Relaxed point defects in MgCdZn2Se4 (I-42m)

Each is one defect in a periodic cell, named by the atoms that it adds and removes. Nearby atoms may have rearranged, and its site needn't be the most stable one. Unless it was free, the lattice is the bulk crystal's, which may come from another functional.

One Se vacancy (Cd6Mg6Se23Zn12, charge +2), relaxed in r2SCAN+rVV10:
47
Lattice="2.8974 -8.6923 -5.8868 2.8974 8.6923 -5.8868 8.6923 -2.8974 5.8868" pbc="T T T"
Zn 5.814 -2.925 -8.889
Zn 9.063 -0.381 -8.475
Zn 5.436 3.267 -8.505
Se 4.262 -4.284 -7.518
Se 4.312 1.46 -7.468
Se 7.258 -1.522 -7.439
Cd 6.091 -5.497 -6.219
Mg 2.917 -2.845 -5.911
Cd 11.552 -0.012 -5.851
Mg 8.677 2.883 -5.874
Mg 8.687 -2.925 -5.817
Cd 5.842 0.046 -5.844
Cd 5.781 5.739 -5.849
Se 7.241 -4.345 -4.252
Se 13.127 -4.249 -4.284
Se 4.317 -1.461 -4.338
Se 10.08 -1.469 -4.285
Se 7.316 1.496 -4.276
Se 4.316 4.255 -4.292
Zn 8.741 -5.83 -2.966
Zn 11.547 -2.885 -2.965
Zn 5.768 -2.831 -2.957
Zn 2.89 0.008 -2.999
Zn 8.69 5.758 -2.969
Zn 8.704 0.022 -2.895
Zn 5.84 2.882 -2.926
Se 10.129 -10.115 -1.624
Se 7.203 -7.192 -1.589
Se 4.403 -4.383 -1.596
Se 10.17 -4.385 -1.605
Se 1.482 -1.466 -1.621
Se 7.206 -1.414 -1.587
Se 4.4 1.353 -1.604
Se 10.203 1.433 -1.559
Se 7.206 4.4 -1.552
Mg 11.312 5.512 -0.354
Cd 8.677 -2.913 -0.026
Mg 5.841 0.009 -0.003
Mg 11.566 -0.028 0.012
Cd 8.711 2.915 0.021
Se 10.154 -7.16 1.515
Se 4.413 -1.446 1.526
Se 7.2 -4.386 1.563
Se 10.16 -1.44 1.562
Se 7.232 1.415 1.562
Zn 8.66 -5.788 2.913
Zn 8.706 -0.02 2.882

One Se vacancy (Cd6Mg6Se23Zn12, charge -2), relaxed in r2SCAN+rVV10:
47
Lattice="2.8974 -8.6923 -5.8868 2.8974 8.6923 -5.8868 8.6923 -2.8974 5.8868" pbc="T T T"
Zn 5.783 -2.872 -8.854
Zn 6.463 2.29 -8.665
Zn 8.184 0.578 -8.577
Se 4.368 -4.303 -7.478
Se 7.288 -1.525 -7.459
Se 4.317 1.458 -7.499
Mg 3.144 -8.404 -5.926
Mg 8.573 -3.038 -5.874
Cd 5.743 -0.075 -5.908
Mg 2.933 2.899 -5.933
Cd 5.108 -6.419 -5.657
Se 7.075 -4.526 -4.426
Se 13.22 -4.147 -4.401
Se 10.054 -1.55 -4.358
Se 7.273 1.475 -4.37
Se 4.328 4.341 -4.362
Se 4.285 -1.53 -4.301
Zn 8.652 -5.768 -3.01
Zn 5.826 -2.981 -2.978
Zn 11.605 -2.908 -2.97
Zn 8.681 -0.013 -2.986
Zn 5.781 2.886 -2.965
Zn 2.95 0.024 -2.919
Se 10.179 -10.148 -1.643
Se 10.183 -4.401 -1.614
Se 1.407 -1.403 -1.613
Se 7.193 -1.419 -1.604
Se 10.194 1.408 -1.632
Se 4.341 1.502 -1.556
Se 7.211 4.409 -1.625
Se 7.318 -7.181 -1.509
Se 4.402 -4.342 -1.519
Cd 8.795 3.004 -0.052
Mg 11.57 -5.881 -0.014
Mg 5.859 -5.753 0.002
Cd 8.711 -2.892 -0.011
Cd 2.957 -2.779 0.025
Mg 5.748 0.034 -0.029
Cd 8.78 -8.695 0.065
Se 7.257 1.482 1.49
Se 7.232 -4.347 1.617
Se 10.205 -1.39 1.555
Se 4.257 -1.191 1.641
Se 10.357 -7.365 1.667
Zn 8.808 -5.868 2.869
Zn 5.706 -2.76 2.872
Zn 8.717 0.085 2.93

One Mg vacancy (Cd6Mg5Se24Zn12, charge -2), relaxed in r2SCAN+rVV10:
47
Lattice="2.8974 -8.6923 -5.8868 2.8974 8.6923 -5.8868 8.6923 -2.8974 5.8868" pbc="T T T"
Zn 5.711 -2.839 -8.876
Se 4.308 -4.332 -7.478
Se 7.292 -1.493 -7.47
Se 4.309 1.494 -7.468
Mg 8.701 -2.905 -5.895
Cd 5.792 -0.008 -5.908
Mg 2.904 2.91 -5.888
Cd 5.698 -5.89 -5.824
Se 4.183 -7.408 -4.4
Se 13.213 -4.185 -4.394
Se 7.266 -4.329 -4.324
Se 4.303 -1.495 -4.311
Se 10.122 -1.498 -4.308
Se 7.282 1.479 -4.306
Se 4.313 4.332 -4.31
Zn 5.733 -8.614 -3.011
Zn 2.984 -5.858 -3.007
Zn 11.674 -2.974 -3.004
Zn 8.683 -5.812 -2.938
Zn 5.787 -2.918 -2.94
Zn 2.823 -0.072 -2.895
Zn 8.726 -0.004 -2.939
Zn 5.788 2.919 -2.935
Se 7.21 -7.227 -1.563
Se 4.37 -4.38 -1.56
Se 10.186 -4.39 -1.584
Se 7.207 -1.413 -1.578
Se 4.367 1.414 -1.591
Se 10.18 1.434 -1.575
Se 7.233 4.377 -1.575
Se 10.298 -10.306 -1.49
Se 1.292 -1.288 -1.497
Cd 8.784 -8.78 -0.071
Cd 2.817 -2.801 -0.068
Mg 5.808 -5.788 0.005
Mg 11.589 -5.834 -0.004
Cd 8.701 -2.905 0.022
Mg 5.779 0.015 0.001
Cd 8.785 2.985 0.088
Se 10.178 -7.229 1.582
Se 7.207 -4.386 1.59
Se 4.376 -1.405 1.578
Se 10.184 -1.399 1.574
Se 7.22 1.421 1.568
Zn 8.788 -5.741 2.995
Zn 5.851 -2.807 2.997
Zn 8.607 -0.07 3.003

One Mg vacancy (Cd6Mg5Se24Zn12, charge -1, atomic moments summing to 0.7 μB), relaxed in r2SCAN+rVV10:
47
Lattice="2.8974 -8.6923 -5.8868 2.8974 8.6923 -5.8868 8.6923 -2.8974 5.8868" pbc="T T T"
Zn 5.732 -2.837 -8.854
Se 4.319 -4.326 -7.463
Se 7.293 -1.488 -7.456
Se 4.301 1.488 -7.454
Mg 8.689 -2.919 -5.887
Cd 5.788 -0.011 -5.888
Mg 2.911 2.926 -5.892
Mg 8.686 2.891 -5.896
Cd 5.698 -5.897 -5.826
Se 4.164 -7.402 -4.379
Se 13.226 -4.184 -4.379
Se 7.253 -4.345 -4.312
Se 4.29 -1.498 -4.294
Se 10.121 -1.514 -4.306
Se 7.281 1.48 -4.303
Se 4.311 4.335 -4.297
Zn 5.724 -8.614 -2.987
Zn 2.94 -5.859 -2.977
Zn 11.673 -2.963 -2.988
Zn 8.691 -5.815 -2.939
Zn 5.782 -2.922 -2.935
Zn 2.85 -0.013 -2.922
Zn 8.717 -0.01 -2.946
Zn 5.8 2.917 -2.933
Se 7.234 -7.245 -1.555
Se 4.33 -4.366 -1.56
Se 10.193 -4.397 -1.593
Se 7.205 -1.42 -1.586
Se 1.293 -1.299 -1.56
Se 4.373 1.419 -1.581
Se 10.174 1.431 -1.582
Se 7.238 4.383 -1.573
Se 10.324 -10.311 -1.548
Cd 8.787 -8.802 -0.032
Mg 11.586 -5.827 -0.002
Cd 8.712 -2.904 -0.005
Cd 2.811 -2.789 -0.005
Mg 5.802 0.018 -0.004
Cd 8.798 2.992 0.075
Se 10.172 -7.224 1.593
Se 7.195 -4.384 1.55
Se 4.384 -1.383 1.589
Se 10.192 -1.396 1.554
Se 7.242 1.421 1.578
Zn 8.709 -5.752 2.953
Zn 5.84 -2.849 2.963
Zn 8.674 -0.043 2.974

One Cd vacancy (Cd5Mg6Se24Zn12, charge -2), relaxed in r2SCAN+rVV10:
47
Lattice="2.8974 -8.6923 -5.8868 2.8974 8.6923 -5.8868 8.6923 -2.8974 5.8868" pbc="T T T"
Zn 5.895 -2.828 -8.773
Zn 8.603 -0.081 -8.763
Zn 5.709 2.826 -8.758
Se 4.315 -4.284 -7.466
Se 7.146 -1.352 -7.347
Se 4.44 1.354 -7.349
Mg 2.907 -8.691 -5.88
Cd 5.8 -5.783 -5.884
Mg 8.623 -2.819 -5.948
Cd 11.575 0.024 -5.876
Mg 2.968 2.819 -5.944
Cd 5.795 5.758 -5.889
Mg 2.981 -2.815 -5.828
Mg 8.605 2.819 -5.85
Se 4.454 -1.347 -4.43
Se 7.148 1.345 -4.439
Se 4.313 -7.272 -4.312
Se 7.288 -4.286 -4.309
Se 13.08 -4.304 -4.306
Se 10.101 -1.488 -4.31
Se 4.299 4.293 -4.301
Zn 5.706 -2.83 -3.013
Zn 2.988 -0.087 -3.01
Zn 8.622 0.075 -3.029
Zn 5.88 2.819 -3.033
Zn 8.687 -5.774 -2.934
Zn 11.659 -2.797 -2.886
Zn 11.591 2.886 -2.942
Zn 8.685 5.785 -2.947
Se 10.179 -10.171 -1.58
Se 7.191 -7.204 -1.594
Se 4.387 -4.393 -1.6
Se 10.2 -4.381 -1.581
Se 1.422 -1.409 -1.585
Se 7.207 -1.415 -1.583
Se 4.381 1.419 -1.581
Se 10.181 1.388 -1.582
Se 7.186 4.385 -1.583
Cd 8.695 -2.897 -0.009
Mg 5.79 -0.003 -0.016
Cd 8.708 2.912 -0.005
Se 10.204 -7.191 1.57
Se 7.188 -4.406 1.562
Se 4.371 -1.408 1.58
Se 10.193 -1.423 1.585
Se 7.207 1.412 1.575
Zn 8.723 0.011 2.944

One Zn vacancy (Cd6Mg6Se24Zn11, charge -2), relaxed in r2SCAN+rVV10:
47
Lattice="2.8974 -8.6923 -5.8868 2.8974 8.6923 -5.8868 8.6923 -2.8974 5.8868" pbc="T T T"
Zn 5.8 -2.904 -8.835
Se 7.28 -1.484 -7.472
Se 4.344 1.541 -7.541
Se 4.312 -4.304 -7.44
Cd 5.702 0.047 -5.959
Mg 8.681 -2.887 -5.889
Mg 2.934 2.834 -5.946
Mg 2.968 -8.663 -5.828
Cd 5.735 -5.874 -5.818
Se 7.283 1.488 -4.352
Se 7.274 -4.302 -4.318
Se 13.067 -4.308 -4.303
Se 4.327 -1.485 -4.305
Se 10.111 -1.488 -4.325
Se 4.308 4.309 -4.34
Se 4.255 -7.241 -4.239
Zn 5.743 -8.661 -3.038
Zn 8.716 0.025 -2.975
Zn 5.795 2.889 -2.979
Zn 8.652 -5.799 -2.935
Zn 5.76 -2.936 -2.858
Zn 11.619 -2.849 -2.862
Zn 2.893 -0.033 -2.935
Se 4.345 -4.437 -1.661
Se 7.193 -7.234 -1.582
Se 10.168 -4.401 -1.581
Se 1.398 -1.418 -1.565
Se 7.233 -1.387 -1.587
Se 4.384 1.419 -1.583
Se 10.187 1.425 -1.585
Se 7.201 4.377 -1.579
Se 10.173 -10.177 -1.533
Mg 5.762 -5.73 -0.072
Cd 2.983 -2.953 -0.078
Cd 8.695 -2.901 0.009
Mg 5.794 -0.007 -0.005
Cd 8.708 2.891 0.005
Cd 8.745 -8.583 0.072
Mg 11.53 -5.826 0.063
Se 7.189 -4.378 1.582
Se 4.392 -1.424 1.576
Se 10.18 -1.399 1.592
Se 7.203 1.405 1.586
Se 10.239 -7.241 1.658
Zn 8.746 -5.822 2.857
Zn 5.807 -2.882 2.962
Zn 8.688 -0.003 2.985

One Zn vacancy (Cd6Mg6Se24Zn11, charge -1, atomic moments summing to 0.7 μB), relaxed in r2SCAN+rVV10:
47
Lattice="2.8974 -8.6923 -5.8868 2.8974 8.6923 -5.8868 8.6923 -2.8974 5.8868" pbc="T T T"
Mg 5.8 0.01 -11.723
Zn 5.804 -2.909 -8.844
Zn 8.658 0.012 -8.823
Se 4.383 1.557 -7.609
Se 4.315 -4.307 -7.451
Se 7.262 -1.488 -7.455
Cd 5.688 0.068 -5.954
Mg 2.96 2.825 -5.961
Mg 8.685 -2.89 -5.883
Cd 5.776 -5.817 -5.841
Mg 2.887 -2.905 -5.842
Se 4.307 -7.279 -4.277
Se 7.287 -4.297 -4.297
Se 13.054 -4.328 -4.3
Se 4.336 -1.473 -4.296
Se 10.109 -1.493 -4.314
Se 7.273 1.492 -4.349
Se 4.312 4.302 -4.344
Zn 8.698 0.015 -2.98
Zn 5.794 2.89 -2.971
Zn 8.677 -5.797 -2.933
Zn 5.765 -2.933 -2.856
Zn 11.619 -2.861 -2.862
Zn 2.891 -0.022 -2.941
Zn 8.694 5.803 -2.92
Se 4.319 -4.459 -1.711
Se 10.169 -10.17 -1.553
Se 7.197 -7.208 -1.562
Se 10.175 -4.398 -1.568
Se 7.221 -1.39 -1.581
Se 4.379 1.415 -1.577
Se 10.183 1.409 -1.587
Se 7.199 4.377 -1.579
Se 1.41 -1.413 -1.549
Mg 5.739 -5.715 -0.056
Cd 2.982 -2.975 -0.071
Cd 8.702 -2.887 0.006
Mg 5.79 -0.004 0.003
Cd 8.695 2.879 0.001
Cd 8.722 -8.626 0.062
Se 10.204 -7.203 1.622
Se 7.197 -4.375 1.583
Se 4.364 -1.423 1.582
Se 10.197 -1.397 1.58
Se 7.201 1.401 1.592
Zn 8.718 -5.806 2.923
Zn 8.702 -0.002 2.962

One interstitial Se atom (Cd6Mg6Se25Zn12, charge -2), loosely relaxed in r2SCAN+rVV10:
49
Lattice="2.8974 -8.6923 -5.8868 2.8974 8.6923 -5.8868 8.6923 -2.8974 5.8868" pbc="T T T"
Zn 5.814 -2.903 -8.882
Zn 5.758 2.877 -8.861
Se 4.345 -4.332 -7.541
Se 7.276 -1.47 -7.502
Se 4.23 1.54 -7.482
Cd 5.786 -5.91 -5.994
Mg 8.675 -2.908 -5.91
Cd 5.76 0.056 -5.928
Mg 8.614 2.997 -5.785
Cd 5.845 5.74 -5.79
Se 4.321 -1.57 -4.453
Se 7.151 -4.3 -4.429
Se 13.057 -4.324 -4.353
Se 10.105 -1.477 -4.367
Se 4.286 -7.323 -4.344
Se 7.234 1.495 -4.295
Se 4.28 4.245 -4.326
Se 9.732 -6.922 -3.852
Se 1.995 1.233 -3.917
Zn 5.712 -2.942 -3.072
Zn 5.825 -8.686 -2.975
Zn 11.572 -2.892 -2.982
Zn 8.707 0.021 -2.89
Zn 5.744 2.856 -2.906
Zn 8.723 5.791 -2.912
Zn 8.35 -5.488 -2.686
Zn 3.281 -0.247 -2.695
Se 10.335 1.623 -1.881
Se 7.109 -1.558 -1.77
Se 10.244 -10.157 -1.631
Se 4.339 -4.407 -1.611
Se 7.21 4.365 -1.586
Se 10.101 -4.194 -1.506
Se 1.515 -1.509 -1.536
Se 7.028 -7.174 -1.44
Se 4.633 1.314 -1.371
Mg 11.577 -5.772 -0.19
Cd 8.7 -8.686 -0.08
Mg 11.342 0.001 0.007
Cd 8.515 2.796 0.131
Cd 8.889 -2.599 0.185
Mg 6.193 0.025 0.193
Se 8.774 0.122 0.351
Se 10.28 -7.216 1.419
Se 7.266 -4.232 1.49
Se 4.466 -1.386 1.579
Zn 8.842 -5.698 2.717
Zn 8.741 0.034 2.772
Mg 8.71 -2.958 5.807

One interstitial Se atom (Cd6Mg6Se25Zn12, charge -1, atomic moments summing to 0.7 μB), loosely relaxed in r2SCAN+rVV10:
49
Lattice="2.8974 -8.6923 -5.8868 2.8974 8.6923 -5.8868 8.6923 -2.8974 5.8868" pbc="T T T"
Zn 5.809 -2.881 -8.878
Se 4.357 -4.306 -7.473
Se 7.279 -1.443 -7.515
Se 4.252 1.555 -7.5
Cd 5.828 -5.907 -5.963
Mg 8.686 -2.883 -5.945
Cd 5.752 0.058 -5.943
Mg 8.659 2.956 -5.836
Cd 5.829 5.733 -5.777
Se 7.155 -4.235 -4.44
Se 4.371 -1.589 -4.43
Se 10.105 -1.47 -4.38
Se 4.296 -7.275 -4.329
Se 13.065 -4.314 -4.349
Se 7.249 1.491 -4.33
Se 4.259 4.247 -4.311
Se 9.709 -6.803 -4.155
Se 2.047 1.09 -4.144
Zn 5.823 -8.659 -2.981
Zn 2.878 -5.78 -2.954
Zn 5.746 -2.932 -3.016
Zn 11.598 -2.862 -3
Zn 8.679 -0.007 -2.964
Zn 5.754 2.853 -2.934
Zn 8.403 -5.432 -2.772
Zn 3.249 -0.326 -2.702
Se 10.227 1.536 -1.782
Se 7.169 -1.521 -1.724
Se 10.194 -10.183 -1.576
Se 4.362 -4.385 -1.584
Se 10.156 -4.248 -1.566
Se 7.193 4.392 -1.638
Se 7.131 -7.145 -1.531
Se 1.474 -1.503 -1.516
Se 4.565 1.299 -1.458
Mg 11.556 -5.775 -0.111
Cd 8.694 -8.644 -0.043
Mg 0.035 -0.031 -0.026
Mg 11.394 -0.012 0.008
Cd 8.619 2.849 0.006
Cd 8.825 -2.727 0.111
Mg 6.128 0.012 0.128
Se 8.777 0.016 0.742
Se 10.222 -7.184 1.503
Se 7.24 -4.279 1.523
Se 4.448 -1.357 1.553
Zn 8.75 -5.72 2.824
Zn 5.786 -2.88 2.923
Zn 8.718 0.016 3.059

One interstitial Mg atom (Cd6Mg7Se24Zn12, charge +2), loosely relaxed in r2SCAN+rVV10:
49
Lattice="2.8974 -8.6923 -5.8868 2.8974 8.6923 -5.8868 8.6923 -2.8974 5.8868" pbc="T T T"
Zn 5.962 -2.901 -8.825
Zn 5.796 2.913 -8.811
Se 7.298 -1.458 -7.451
Se 4.327 -4.33 -7.438
Se 4.34 1.499 -7.435
Mg 8.694 -2.893 -5.901
Cd 5.812 0.008 -5.861
Mg 2.91 2.905 -5.889
Mg 8.674 2.895 -5.89
Cd 5.869 -5.912 -5.764
Mg 2.908 -2.889 -5.73
Se 4.264 -7.307 -4.289
Se 7.265 -4.272 -4.32
Se 13.067 -4.314 -4.328
Se 4.343 -1.458 -4.271
Se 10.092 -1.477 -4.337
Se 7.288 1.491 -4.296
Se 4.334 4.307 -4.337
Zn 5.796 -8.705 -2.965
Mg 11.586 -5.795 -3.006
Zn 8.693 0.002 -2.972
Zn 5.795 2.891 -2.97
Zn 8.524 -5.786 -2.925
Zn 5.78 -2.901 -2.915
Zn 11.584 -2.726 -2.925
Zn 2.894 -0.027 -2.92
Se 10.135 -10.205 -1.571
Se 7.174 -7.23 -1.569
Se 4.387 -4.386 -1.582
Se 1.415 -1.43 -1.58
Se 7.232 -1.417 -1.602
Se 4.367 1.435 -1.602
Se 10.215 1.367 -1.622
Se 7.165 4.428 -1.638
Se 10.159 -4.362 -1.546
Cd 8.692 2.905 -0.253
Mg 0.04 0.023 -0.066
Mg 5.761 -0.031 -0.094
Cd 8.692 -8.675 0.001
Cd 2.932 -2.882 -0.003
Cd 8.582 -2.808 0.119
Se 10.164 -7.231 1.599
Se 7.197 -4.417 1.589
Se 4.406 -1.376 1.557
Se 10.219 -1.421 1.578
Se 7.207 1.422 1.551
Zn 8.706 -5.796 2.942
Zn 5.786 -2.896 2.892
Zn 8.688 -0.161 2.956

One interstitial Zn atom (Cd6Mg6Se24Zn13, charge +2), relaxed in r2SCAN+rVV10:
49
Lattice="2.8974 -8.6923 -5.8868 2.8974 8.6923 -5.8868 8.6923 -2.8974 5.8868" pbc="T T T"
Zn 5.962 -2.902 -8.821
Se 4.315 -4.317 -7.467
Se 7.301 -1.457 -7.449
Se 4.338 1.502 -7.435
Mg 8.697 -2.893 -5.901
Cd 5.81 0.007 -5.86
Mg 2.914 2.912 -5.886
Mg 8.67 2.892 -5.892
Cd 5.857 -5.926 -5.757
Mg 2.908 -2.887 -5.766
Se 4.247 -7.319 -4.29
Se 7.257 -4.275 -4.33
Se 13.054 -4.327 -4.288
Se 4.335 -1.464 -4.279
Se 10.093 -1.474 -4.337
Se 7.285 1.491 -4.293
Se 4.341 4.316 -4.337
Zn 5.796 -8.704 -2.966
Zn 11.585 -5.797 -2.99
Zn 8.699 0.008 -2.971
Zn 5.797 2.897 -2.968
Zn 2.892 -5.775 -2.928
Zn 8.523 -5.784 -2.93
Zn 5.775 -2.902 -2.922
Zn 11.581 -2.726 -2.923
Zn 2.894 -0.032 -2.921
Se 10.137 -10.206 -1.57
Se 7.172 -7.227 -1.573
Se 4.386 -4.386 -1.584
Se 10.169 -4.377 -1.579
Se 1.415 -1.434 -1.579
Se 7.238 -1.423 -1.608
Se 4.363 1.439 -1.602
Se 10.211 1.376 -1.611
Se 7.175 4.423 -1.629
Cd 8.694 2.907 -0.216
Mg 5.775 -0.022 -0.102
Cd 8.691 -8.673 -0.003
Cd 2.945 -2.874 -0.001
Cd 8.581 -2.809 0.123
Se 10.17 -7.224 1.586
Se 7.198 -4.422 1.587
Se 4.421 -1.364 1.556
Se 10.221 -1.423 1.575
Se 7.219 1.433 1.585
Zn 8.709 -5.802 2.94
Zn 5.788 -2.898 2.894
Zn 8.691 -0.159 2.956
Mg 8.719 -2.891 5.819

Se in place of one Mg atom (Cd6Mg5Se25Zn12, charge +2), relaxed in r2SCAN+rVV10:
48
Lattice="2.8974 -8.6923 -5.8868 2.8974 8.6923 -5.8868 8.6923 -2.8974 5.8868" pbc="T T T"
Zn 5.877 -2.948 -8.788
Zn 8.719 -0.111 -8.787
Zn 5.674 2.937 -8.796
Se 4.299 -4.285 -7.477
Se 4.303 1.465 -7.454
Se 7.258 -1.488 -7.438
Cd 5.82 -5.768 -5.959
Mg 8.659 -2.927 -5.876
Cd 11.503 0.055 -5.85
Mg 8.671 2.879 -5.915
Cd 5.776 -0.005 -5.839
Cd 5.852 5.726 -5.842
Se 4.314 -7.276 -4.288
Se 7.239 -4.334 -4.309
Se 13.038 -4.337 -4.258
Se 4.28 -1.501 -4.285
Se 10.067 -1.487 -4.329
Se 7.281 1.49 -4.312
Se 4.312 4.287 -4.309
Zn 8.68 -5.794 -2.976
Zn 8.665 -0.003 -2.955
Zn 2.964 0.089 -2.994
Zn 11.5 2.86 -2.99
Zn 8.656 5.697 -2.985
Zn 5.791 -2.896 -2.945
Zn 11.519 -2.809 -2.91
Zn 5.81 2.881 -2.945
Se 10.143 -10.134 -1.615
Se 7.18 -7.21 -1.636
Se 4.364 -4.412 -1.627
Se 10.18 -4.4 -1.629
Se 1.464 -1.436 -1.615
Se 7.206 -1.43 -1.596
Se 4.408 1.405 -1.565
Se 10.175 1.39 -1.586
Se 7.191 4.379 -1.567
Mg 11.578 -5.768 -0.014
Cd 8.704 -2.909 -0.046
Mg 5.827 -0.023 -0.01
Mg 11.586 -0.005 -0.005
Cd 8.655 2.843 -0.047
Se 11.577 5.774 -0.009
Se 7.207 -4.386 1.537
Se 10.153 -7.181 1.558
Se 4.412 -1.426 1.579
Se 10.174 -1.431 1.557
Se 7.207 1.395 1.592
Zn 8.774 0.039 2.882

Se in place of one Mg atom (Cd6Mg5Se25Zn12, charge -2), loosely relaxed in r2SCAN+rVV10:
48
Lattice="2.8974 -8.6923 -5.8868 2.8974 8.6923 -5.8868 8.6923 -2.8974 5.8868" pbc="T T T"
Zn 5.684 -2.827 -9.025
Zn 5.797 2.937 -8.591
Zn 8.849 -0.237 -8.517
Se 4.205 -4.208 -7.679
Se 4.242 1.409 -7.463
Se 7.229 -1.667 -7.414
Cd 5.578 -5.852 -6.142
Mg 8.684 -3.033 -5.86
Cd 5.767 -0.07 -5.922
Cd 11.874 -0.251 -5.805
Se 3.507 -7.309 -5.438
Se 13.176 -4.148 -4.483
Se 7.163 -4.425 -4.385
Se 4.247 -1.541 -4.355
Se 7.264 1.442 -4.371
Se 4.279 4.302 -4.371
Se 10.097 -1.566 -4.325
Se 4.851 -6.99 -3.457
Zn 8.584 -5.885 -2.968
Zn 11.605 -3.063 -3.022
Zn 5.743 -2.96 -2.992
Zn 2.761 -0.115 -2.951
Zn 8.699 -0.034 -2.986
Zn 5.767 2.876 -3.009
Se 4.338 1.367 -1.689
Se 10.103 -4.445 -1.62
Se 7.165 -1.431 -1.643
Se 1.201 -1.318 -1.585
Se 10.149 1.396 -1.624
Se 7.198 4.334 -1.639
Se 7.405 -7.334 -1.359
Se 4.354 -4.21 -1.395
Mg 5.797 -5.84 -0.062
Mg 5.724 -0.007 -0.063
Mg 11.533 -5.879 -0.042
Cd 8.65 -2.919 -0.038
Cd 2.696 -2.682 -0.027
Mg 11.546 -0.021 -0.04
Cd 8.778 2.97 0.02
Se 7.202 -4.457 1.516
Se 10.133 -1.421 1.522
Se 7.14 1.45 1.451
Se 4.359 -1.412 1.575
Se 10.23 -7.26 1.657
Zn 5.793 -2.947 2.849
Zn 8.756 -5.799 2.928
Zn 8.556 -0.005 2.851
Se 7.304 -1.599 4.143

Se in place of one Mg atom (Cd6Mg5Se25Zn12, charge -4), loosely relaxed in r2SCAN+rVV10:
48
Lattice="2.8974 -8.6923 -5.8868 2.8974 8.6923 -5.8868 8.6923 -2.8974 5.8868" pbc="T T T"
Zn 5.628 -2.924 -8.943
Zn 9.068 -0.248 -8.384
Se 4.201 -4.344 -7.583
Se 4.257 1.438 -7.525
Se 7.256 -1.717 -7.42
Cd 5.823 -0.022 -6.016
Mg 8.703 -3.043 -5.835
Cd 5.456 -5.921 -5.695
Se 3.207 -7.096 -5.214
Se 13.159 -4.226 -4.439
Se 4.278 -1.468 -4.39
Se 10.185 -1.532 -4.392
Se 7.261 1.48 -4.402
Se 4.246 4.293 -4.388
Se 7.223 -4.415 -4.265
Zn 2.975 -5.897 -3.07
Zn 8.755 0.011 -3.078
Zn 11.608 -3.033 -3.012
Zn 2.754 -0.091 -2.959
Zn 5.705 2.844 -2.99
Zn 8.623 -5.989 -2.859
Zn 5.709 -2.891 -2.935
Se 5.158 -6.852 -2.65
Se 7.216 -1.353 -1.673
Se 10.14 1.463 -1.653
Se 7.159 4.328 -1.69
Se 10.139 -4.432 -1.617
Se 1.082 -1.103 -1.558
Se 4.22 1.438 -1.588
Se 4.288 -4.063 -1.396
Se 7.849 -7.573 -1.184
Mg 5.808 -6.018 -0.388
Cd 2.53 -2.655 -0.168
Cd 8.618 -2.932 -0.054
Mg 5.697 -0.004 -0.09
Mg 11.564 0.003 -0.126
Mg 11.511 -5.896 0.001
Cd 8.731 2.986 -0.004
Cd 9.477 -9.145 0.108
Se 7.067 -4.548 1.291
Se 4.19 -1.374 1.448
Se 10.167 -1.418 1.432
Se 7.147 1.424 1.434
Se 10.157 -7.043 1.792
Zn 5.613 -3 2.526
Zn 8.532 -0.111 2.834
Zn 8.64 -5.572 2.91
Se 7.187 -1.833 3.786

Se in place of one Mg atom (Cd6Mg5Se25Zn12, charge +1, atomic moments summing to 0.7 μB), loosely relaxed in r2SCAN+rVV10:
48
Lattice="2.8974 -8.6923 -5.8868 2.8974 8.6923 -5.8868 8.6923 -2.8974 5.8868" pbc="T T T"
Zn 8.672 -0.02 -8.8
Zn 5.775 2.875 -8.804
Zn 5.858 -2.924 -8.742
Se 4.331 -4.318 -7.422
Se 7.299 -1.49 -7.409
Se 4.307 1.488 -7.427
Mg 8.682 -2.934 -5.851
Cd 5.792 -0.004 -5.855
Mg 2.901 2.927 -5.895
Mg 8.67 2.88 -5.922
Cd 5.755 -5.854 -5.83
Cd 11.555 -0.007 -5.84
Cd 5.796 5.779 -5.842
Se 4.276 -7.318 -4.254
Se 7.253 -4.338 -4.29
Se 4.296 -1.499 -4.294
Se 10.096 -1.506 -4.29
Se 7.284 1.494 -4.301
Se 4.305 4.311 -4.289
Se 13.038 -4.364 -4.156
Zn 3 0.124 -3.02
Zn 11.523 2.824 -3.04
Zn 8.619 5.733 -3.037
Zn 8.682 -5.798 -2.939
Zn 5.795 -2.902 -2.936
Zn 11.565 -2.856 -2.875
Zn 8.689 0.007 -2.946
Zn 5.816 2.906 -2.936
Se 10.125 -10.101 -1.749
Se 1.482 -1.451 -1.748
Se 7.217 -7.231 -1.581
Se 4.353 -4.37 -1.584
Se 10.169 -4.4 -1.578
Se 7.207 -1.413 -1.595
Se 4.399 1.445 -1.557
Se 10.17 1.428 -1.577
Se 7.217 4.391 -1.565
Se 11.331 5.539 -0.402
Mg 11.581 -5.792 -0.002
Cd 8.689 -2.897 -0.028
Mg 5.808 -0.007 -0.021
Cd 8.699 2.909 0.024
Se 7.195 -4.391 1.534
Se 10.18 -1.401 1.544
Se 10.19 -7.235 1.564
Se 4.365 -1.385 1.561
Se 7.192 1.41 1.578
Zn 8.797 0.104 2.864
